Relaxed structures from a DFT study of the reaction HfCl4 → HfCl3* + Cl* (dissociative adsorption) on bare Ru(0001)

They can include metastable forms and reference structures, such as a clean host or a free molecule. Learned potentials proposed many of the starting structures, and made any amorphous part.

A slab (Cl4HfRu64), relaxed in r2SCAN+rVV10 with the first 32 atoms held:
69
Lattice="10.788 0 0 -5.394 9.3427 0 0 0 22.5" pbc="T T F"
Ru 0 1.557 6
Ru 2.697 1.557 6
Ru 5.394 1.557 6
Ru 8.091 1.557 6
Ru -1.348 3.893 6
Ru 1.349 3.893 6
Ru 4.046 3.893 6
Ru 6.743 3.893 6
Ru -2.697 6.229 6
Ru 0 6.229 6
Ru 2.697 6.229 6
Ru 5.394 6.229 6
Ru -4.045 8.564 6
Ru -1.348 8.564 6
Ru 1.349 8.564 6
Ru 4.046 8.564 6
Ru 1.349 0.779 8.126
Ru 4.045 0.779 8.126
Ru 6.743 0.779 8.126
Ru 9.44 0.779 8.126
Ru 0 3.114 8.126
Ru 2.697 3.114 8.126
Ru 5.394 3.114 8.126
Ru 8.091 3.114 8.126
Ru -1.348 5.45 8.126
Ru 1.349 5.45 8.126
Ru 4.046 5.45 8.126
Ru 6.743 5.45 8.126
Ru -2.697 7.786 8.126
Ru 0 7.786 8.126
Ru 2.697 7.786 8.126
Ru 5.394 7.786 8.126
Ru 6.737 3.891 10.25
Ru 2.69 6.222 10.236
Ru -1.356 8.569 10.239
Ru 4.053 8.574 10.207
Ru 0.001 1.564 10.264
Ru 2.699 1.56 10.271
Ru 5.395 1.558 10.261
Ru 8.086 1.554 10.262
Ru -1.356 3.896 10.266
Ru 1.342 3.889 10.252
Ru 4.047 3.892 10.26
Ru -2.699 6.228 10.253
Ru 0.004 6.226 10.267
Ru 5.39 6.229 10.259
Ru -4.045 8.561 10.262
Ru 1.341 8.566 10.257
Ru 1.346 0.78 12.301
Ru 4.011 0.8 12.297
Ru 9.457 0.777 12.296
Ru -0.02 3.096 12.297
Ru 2.698 3.091 12.295
Ru 5.372 3.134 12.3
Ru 8.098 3.129 12.297
Ru -1.376 5.425 12.294
Ru 6.736 5.445 12.303
Ru 4.069 5.467 12.303
Ru -2.734 7.802 12.292
Ru -0.068 7.777 12.328
Ru 2.749 7.781 12.272
Ru 5.376 7.784 12.304
Ru 6.75 0.8 12.362
Ru 1.358 5.43 12.355
Cl -0.639 7.752 14.708
Hf 1.885 7.773 14.664
Cl 6.954 0.917 14.81
Cl 1.592 5.282 14.802
Cl 3.66 7.78 16.185

A slab (Cl4HfRu64), relaxed in r2SCAN+rVV10 with the first 32 atoms held:
69
Lattice="10.788 0 0 -5.394 9.3427 0 0 0 22.5" pbc="T T F"
Ru 0 1.557 6
Ru 2.697 1.557 6
Ru 5.394 1.557 6
Ru 8.091 1.557 6
Ru -1.348 3.893 6
Ru 1.349 3.893 6
Ru 4.046 3.893 6
Ru 6.743 3.893 6
Ru -2.697 6.229 6
Ru 0 6.229 6
Ru 2.697 6.229 6
Ru 5.394 6.229 6
Ru -4.045 8.564 6
Ru -1.348 8.564 6
Ru 1.349 8.564 6
Ru 4.046 8.564 6
Ru 1.349 0.779 8.126
Ru 4.045 0.779 8.126
Ru 6.743 0.779 8.126
Ru 9.44 0.779 8.126
Ru 0 3.114 8.126
Ru 2.697 3.114 8.126
Ru 5.394 3.114 8.126
Ru 8.091 3.114 8.126
Ru -1.348 5.45 8.126
Ru 1.349 5.45 8.126
Ru 4.046 5.45 8.126
Ru 6.743 5.45 8.126
Ru -2.697 7.786 8.126
Ru 0 7.786 8.126
Ru 2.697 7.786 8.126
Ru 5.394 7.786 8.126
Ru 2.693 1.556 10.224
Ru 5.388 1.556 10.242
Ru 8.093 1.561 10.245
Ru -0.012 6.235 10.202
Ru 1.344 8.566 10.25
Ru 0.004 1.561 10.26
Ru -1.346 3.897 10.275
Ru 1.352 3.896 10.295
Ru 4.041 3.908 10.257
Ru 6.744 3.89 10.263
Ru -2.709 6.227 10.256
Ru 2.701 6.216 10.254
Ru 5.397 6.229 10.253
Ru -4.049 8.564 10.26
Ru -1.344 8.572 10.268
Ru 4.039 8.566 10.259
Ru 1.341 0.729 12.288
Ru 4.035 0.761 12.294
Ru 6.753 0.79 12.291
Ru 9.424 0.753 12.291
Ru 5.431 3.13 12.289
Ru 8.063 3.111 12.293
Ru 6.731 5.443 12.299
Ru -1.373 5.468 12.311
Ru 4.059 5.47 12.321
Ru -2.728 7.798 12.287
Ru 0.01 7.796 12.307
Ru 2.719 7.797 12.293
Ru 5.388 7.786 12.299
Ru -0.049 3.068 12.367
Ru 2.779 3.08 12.38
Ru 1.354 5.516 12.365
Cl -0.026 6.213 14.365
Hf 1.777 4.221 14.584
Cl 3.238 2.205 14.663
Cl -0.238 2.868 14.866
Cl 3.021 5.497 16.107

A slab (Cl4HfRu64), relaxed in r2SCAN+rVV10 with the first 32 atoms held:
69
Lattice="10.788 0 0 -5.394 9.3427 0 0 0 22.5" pbc="T T F"
Ru 0 1.557 6
Ru 2.697 1.557 6
Ru 5.394 1.557 6
Ru 8.091 1.557 6
Ru -1.348 3.893 6
Ru 1.349 3.893 6
Ru 4.046 3.893 6
Ru 6.743 3.893 6
Ru -2.697 6.229 6
Ru 0 6.229 6
Ru 2.697 6.229 6
Ru 5.394 6.229 6
Ru -4.045 8.564 6
Ru -1.348 8.564 6
Ru 1.349 8.564 6
Ru 4.046 8.564 6
Ru 1.349 0.779 8.126
Ru 4.045 0.779 8.126
Ru 6.743 0.779 8.126
Ru 9.44 0.779 8.126
Ru 0 3.114 8.126
Ru 2.697 3.114 8.126
Ru 5.394 3.114 8.126
Ru 8.091 3.114 8.126
Ru -1.348 5.45 8.126
Ru 1.349 5.45 8.126
Ru 4.046 5.45 8.126
Ru 6.743 5.45 8.126
Ru -2.697 7.786 8.126
Ru 0 7.786 8.126
Ru 2.697 7.786 8.126
Ru 5.394 7.786 8.126
Ru 5.396 1.556 10.242
Ru -1.351 3.882 10.203
Ru 4.039 3.897 10.245
Ru 1.349 8.566 10.223
Ru 0.004 1.551 10.257
Ru 2.697 1.564 10.263
Ru 8.08 1.562 10.267
Ru 1.342 3.898 10.275
Ru 6.742 3.891 10.25
Ru -2.69 6.243 10.254
Ru -0.007 6.235 10.294
Ru 2.689 6.233 10.26
Ru 5.393 6.226 10.26
Ru -4.048 8.569 10.253
Ru -1.362 8.556 10.257
Ru 4.045 8.566 10.26
Ru 1.356 0.78 12.299
Ru 4.01 0.808 12.289
Ru 6.758 0.784 12.296
Ru 9.444 0.752 12.287
Ru -0.007 3.089 12.312
Ru 2.71 3.097 12.294
Ru 5.373 3.125 12.292
Ru 8.076 3.121 12.306
Ru 4.074 5.456 12.291
Ru 6.717 5.468 12.292
Ru -2.723 7.794 12.323
Ru 2.739 7.809 12.289
Ru 5.393 7.784 12.299
Ru -1.412 5.428 12.366
Ru 1.408 5.436 12.366
Ru -0.014 7.879 12.38
Cl -1.327 3.904 14.371
Hf -0.487 6.448 14.58
Cl 0.56 8.72 14.65
Cl 1.688 5.368 14.864
Cl -2.206 6.927 16.101

A slab (Cl4HfRu64), relaxed in r2SCAN+rVV10 with the first 32 atoms held:
69
Lattice="10.788 0 0 -5.394 9.3427 0 0 0 22.5" pbc="T T F"
Ru 0 1.557 6
Ru 2.697 1.557 6
Ru 5.394 1.557 6
Ru 8.091 1.557 6
Ru -1.348 3.893 6
Ru 1.348 3.893 6
Ru 4.045 3.893 6
Ru 6.743 3.893 6
Ru -2.697 6.228 6
Ru 0 6.228 6
Ru 2.697 6.228 6
Ru 5.394 6.228 6
Ru -4.045 8.564 6
Ru -1.348 8.564 6
Ru 1.348 8.564 6
Ru 4.045 8.564 6
Ru 1.348 0.779 8.126
Ru 4.045 0.779 8.126
Ru 6.743 0.779 8.126
Ru 9.44 0.779 8.126
Ru 0 3.114 8.126
Ru 2.697 3.114 8.126
Ru 5.394 3.114 8.126
Ru 8.091 3.114 8.126
Ru -1.348 5.45 8.126
Ru 1.348 5.45 8.126
Ru 4.045 5.45 8.126
Ru 6.743 5.45 8.126
Ru -2.697 7.786 8.126
Ru 0 7.786 8.126
Ru 2.697 7.786 8.126
Ru 5.394 7.786 8.126
Ru 1.346 3.886 10.24
Ru 6.745 3.892 10.25
Ru -1.362 8.57 10.206
Ru 1.354 8.567 10.235
Ru -0.007 1.561 10.271
Ru 2.697 1.564 10.262
Ru 5.394 1.557 10.26
Ru 8.088 1.562 10.259
Ru -1.351 3.898 10.26
Ru 4.044 3.895 10.253
Ru -2.693 6.23 10.262
Ru 0 6.225 10.259
Ru 2.694 6.238 10.266
Ru 5.392 6.225 10.265
Ru -4.055 8.565 10.263
Ru 4.05 8.565 10.252
Ru 1.348 0.784 12.301
Ru 4.052 0.769 12.304
Ru 6.715 0.797 12.304
Ru 9.454 0.797 12.295
Ru -0.004 3.077 12.298
Ru 2.696 3.079 12.293
Ru 5.399 3.118 12.303
Ru 8.081 3.09 12.3
Ru 1.386 5.402 12.327
Ru 4.079 5.446 12.292
Ru 6.72 5.457 12.297
Ru -2.708 7.808 12.296
Ru -0.027 7.839 12.273
Ru 5.415 7.782 12.297
Ru -1.374 5.451 12.361
Ru 2.705 7.809 12.356
Cl 1.691 4.914 14.708
Hf 0.413 7.089 14.665
Cl -1.577 5.562 14.807
Cl 2.712 8.089 14.803
Cl -0.484 8.616 16.19

A slab (Cl4HfRu64), relaxed in r2SCAN+rVV10 with the first 32 atoms held:
69
Lattice="10.788 0 0 -5.394 9.3427 0 0 0 22.5" pbc="T T F"
Ru 0 1.557 6
Ru 2.697 1.557 6
Ru 5.394 1.557 6
Ru 8.091 1.557 6
Ru -1.348 3.893 6
Ru 1.349 3.893 6
Ru 4.046 3.893 6
Ru 6.743 3.893 6
Ru -2.697 6.229 6
Ru 0 6.229 6
Ru 2.697 6.229 6
Ru 5.394 6.229 6
Ru -4.045 8.564 6
Ru -1.348 8.564 6
Ru 1.349 8.564 6
Ru 4.046 8.564 6
Ru 1.349 0.779 8.126
Ru 4.045 0.779 8.126
Ru 6.743 0.779 8.126
Ru 9.44 0.779 8.126
Ru 0 3.114 8.126
Ru 2.697 3.114 8.126
Ru 5.394 3.114 8.126
Ru 8.091 3.114 8.126
Ru -1.348 5.45 8.126
Ru 1.349 5.45 8.126
Ru 4.046 5.45 8.126
Ru 6.743 5.45 8.126
Ru -2.697 7.786 8.126
Ru 0 7.786 8.126
Ru 2.697 7.786 8.126
Ru 5.394 7.786 8.126
Ru 0 1.555 10.246
Ru -0.01 6.23 10.229
Ru 2.688 6.223 10.226
Ru 5.403 6.228 10.219
Ru 4.044 8.562 10.248
Ru 2.699 1.555 10.253
Ru 5.387 1.563 10.256
Ru 8.085 1.557 10.25
Ru -1.359 3.889 10.272
Ru 1.355 3.902 10.266
Ru 4.044 3.888 10.272
Ru 6.732 3.897 10.259
Ru -2.695 6.225 10.259
Ru -4.052 8.57 10.261
Ru -1.347 8.576 10.264
Ru 1.342 8.575 10.266
Ru 1.341 0.745 12.291
Ru 4.037 0.752 12.298
Ru 6.749 0.763 12.293
Ru 9.429 0.777 12.299
Ru -0.029 3.085 12.283
Ru 8.099 3.108 12.291
Ru -1.36 5.443 12.323
Ru 1.339 5.475 12.323
Ru 4.047 5.508 12.296
Ru 6.735 5.476 12.298
Ru -2.736 7.81 12.291
Ru -0.005 7.802 12.33
Ru 2.732 7.8 12.293
Ru 5.385 7.768 12.304
Ru 2.634 3.077 12.369
Ru 5.439 3.091 12.386
Cl -0.022 6.238 14.24
Hf 3.94 4.522 14.621
Cl 2.134 2.93 14.825
Cl 5.845 3.079 14.884
Cl 3.779 6.172 16.257

A slab (Cl4HfRu64), relaxed in r2SCAN+rVV10 with the first 32 atoms held:
69
Lattice="10.788 0 0 -5.394 9.3427 0 0 0 22.5" pbc="T T F"
Ru 0 1.557 6
Ru 2.697 1.557 6
Ru 5.394 1.557 6
Ru 8.091 1.557 6
Ru -1.348 3.893 6
Ru 1.349 3.893 6
Ru 4.046 3.893 6
Ru 6.743 3.893 6
Ru -2.697 6.229 6
Ru 0 6.229 6
Ru 2.697 6.229 6
Ru 5.394 6.229 6
Ru -4.045 8.564 6
Ru -1.348 8.564 6
Ru 1.349 8.564 6
Ru 4.046 8.564 6
Ru 1.349 0.779 8.126
Ru 4.045 0.779 8.126
Ru 6.743 0.779 8.126
Ru 9.44 0.779 8.126
Ru 0 3.114 8.126
Ru 2.697 3.114 8.126
Ru 5.394 3.114 8.126
Ru 8.091 3.114 8.126
Ru -1.348 5.45 8.126
Ru 1.349 5.45 8.126
Ru 4.046 5.45 8.126
Ru 6.743 5.45 8.126
Ru -2.697 7.786 8.126
Ru 0 7.786 8.126
Ru 2.697 7.786 8.126
Ru 5.394 7.786 8.126
Ru -1.363 3.891 10.217
Ru 1.351 3.892 10.224
Ru 2.694 6.232 10.237
Ru -1.352 8.563 10.247
Ru 1.35 8.569 10.249
Ru -0.003 1.556 10.276
Ru 2.689 1.56 10.262
Ru 5.392 1.556 10.267
Ru 8.094 1.566 10.259
Ru 4.058 3.896 10.258
Ru 6.737 3.892 10.251
Ru -2.698 6.234 10.263
Ru -0.004 6.221 10.252
Ru 5.395 6.227 10.265
Ru -4.05 8.568 10.257
Ru 4.045 8.57 10.26
Ru 4.071 0.79 12.292
Ru 6.713 0.796 12.29
Ru 2.707 3.103 12.288
Ru 5.397 3.1 12.296
Ru 8.08 3.142 12.303
Ru -0.01 3.165 12.305
Ru -1.354 5.435 12.3
Ru 1.342 5.435 12.325
Ru 4.042 5.449 12.327
Ru 6.756 5.457 12.299
Ru -2.692 7.75 12.294
Ru -0.034 7.801 12.286
Ru 2.689 7.763 12.302
Ru 5.426 7.765 12.29
Ru 1.403 0.751 12.378
Ru 9.382 0.764 12.374
Cl 2.695 6.241 14.247
Hf 0.021 2.173 14.632
Cl 1.854 0.631 14.864
Cl 8.913 0.707 14.851
Cl 0.1 3.827 16.269

A slab (Cl4HfRu64), relaxed in r2SCAN+rVV10 with the first 32 atoms held:
69
Lattice="10.788 0 0 -5.394 9.3427 0 0 0 22.5" pbc="T T F"
Ru 0 1.557 6
Ru 2.697 1.557 6
Ru 5.394 1.557 6
Ru 8.091 1.557 6
Ru -1.348 3.893 6
Ru 1.349 3.893 6
Ru 4.046 3.893 6
Ru 6.743 3.893 6
Ru -2.697 6.229 6
Ru 0 6.229 6
Ru 2.697 6.229 6
Ru 5.394 6.229 6
Ru -4.045 8.564 6
Ru -1.348 8.564 6
Ru 1.349 8.564 6
Ru 4.046 8.564 6
Ru 1.349 0.779 8.126
Ru 4.045 0.779 8.126
Ru 6.743 0.779 8.126
Ru 9.44 0.779 8.126
Ru 0 3.114 8.126
Ru 2.697 3.114 8.126
Ru 5.394 3.114 8.126
Ru 8.091 3.114 8.126
Ru -1.348 5.45 8.126
Ru 1.349 5.45 8.126
Ru 4.046 5.45 8.126
Ru 6.743 5.45 8.126
Ru -2.697 7.786 8.126
Ru 0 7.786 8.126
Ru 2.697 7.786 8.126
Ru 5.394 7.786 8.126
Ru 2.699 1.544 10.238
Ru 1.333 3.902 10.212
Ru 4.045 3.898 10.244
Ru 6.737 3.898 10.229
Ru 1.347 8.568 10.249
Ru -0.002 1.561 10.262
Ru 5.385 1.561 10.26
Ru 8.09 1.556 10.256
Ru -1.352 3.896 10.251
Ru -2.697 6.233 10.268
Ru -0.009 6.233 10.253
Ru 2.705 6.224 10.271
Ru 5.388 6.231 10.26
Ru -4.052 8.561 10.266
Ru -1.357 8.566 10.263
Ru 4.047 8.567 10.257
Ru 1.325 0.781 12.308
Ru 6.767 0.829 12.296
Ru 9.448 0.792 12.301
Ru -0.004 3.11 12.3
Ru 2.628 3.102 12.263
Ru 5.454 3.101 12.29
Ru 8.069 3.117 12.296
Ru -1.377 5.426 12.299
Ru 1.329 5.453 12.316
Ru 6.762 5.458 12.297
Ru -2.725 7.772 12.301
Ru 0.001 7.771 12.3
Ru 2.682 7.801 12.319
Ru 5.412 7.805 12.301
Ru 4.047 0.792 12.372
Ru 4.085 5.436 12.378
Cl 1.31 7.022 14.233
Hf 3.478 3.103 14.611
Cl 4.317 0.836 14.903
Cl 4.393 5.342 14.9
Cl 1.627 3.131 16.026

A slab (Cl4HfRu64), relaxed in r2SCAN+rVV10 with the first 32 atoms held:
69
Lattice="10.788 0 0 -5.394 9.3427 0 0 0 22.5" pbc="T T F"
Ru 0 1.557 6
Ru 2.697 1.557 6
Ru 5.394 1.557 6
Ru 8.091 1.557 6
Ru -1.348 3.893 6
Ru 1.348 3.893 6
Ru 4.045 3.893 6
Ru 6.743 3.893 6
Ru -2.697 6.228 6
Ru 0 6.228 6
Ru 2.697 6.228 6
Ru 5.394 6.228 6
Ru -4.045 8.564 6
Ru -1.348 8.564 6
Ru 1.348 8.564 6
Ru 4.045 8.564 6
Ru 1.348 0.779 8.126
Ru 4.045 0.779 8.126
Ru 6.743 0.779 8.126
Ru 9.44 0.779 8.126
Ru 0 3.114 8.126
Ru 2.697 3.114 8.126
Ru 5.394 3.114 8.126
Ru 8.091 3.114 8.126
Ru -1.348 5.45 8.126
Ru 1.348 5.45 8.126
Ru 4.045 5.45 8.126
Ru 6.743 5.45 8.126
Ru -2.697 7.786 8.126
Ru 0 7.786 8.126
Ru 2.697 7.786 8.126
Ru 5.394 7.786 8.126
Ru 2.693 1.55 10.247
Ru 8.085 1.555 10.25
Ru -1.354 3.886 10.22
Ru 1.339 3.893 10.244
Ru 4.048 3.894 10.242
Ru -0.004 6.243 10.226
Ru 0.006 1.559 10.261
Ru 5.386 1.563 10.264
Ru 6.745 3.897 10.26
Ru -2.7 6.229 10.279
Ru 2.695 6.235 10.254
Ru 5.4 6.239 10.262
Ru -4.055 8.565 10.262
Ru -1.345 8.563 10.267
Ru 1.352 8.57 10.253
Ru 4.048 8.561 10.26
Ru 1.312 0.795 12.292
Ru 4.07 0.788 12.29
Ru 6.734 0.784 12.298
Ru 9.443 0.782 12.3
Ru -0.044 3.112 12.302
Ru 2.69 3.118 12.313
Ru 5.415 3.077 12.292
Ru 8.104 3.094 12.298
Ru -1.313 5.426 12.305
Ru 1.332 5.454 12.315
Ru 4.015 5.466 12.298
Ru 0.018 7.797 12.297
Ru 2.697 7.823 12.298
Ru 5.361 7.824 12.301
Ru 6.7 5.417 12.373
Ru -2.696 7.852 12.377
Cl 2.689 4.669 14.23
Hf -2.16 5.926 14.633
Cl 6.398 5.043 14.847
Cl -2.535 8.294 14.859
Cl -0.718 5.087 16.258
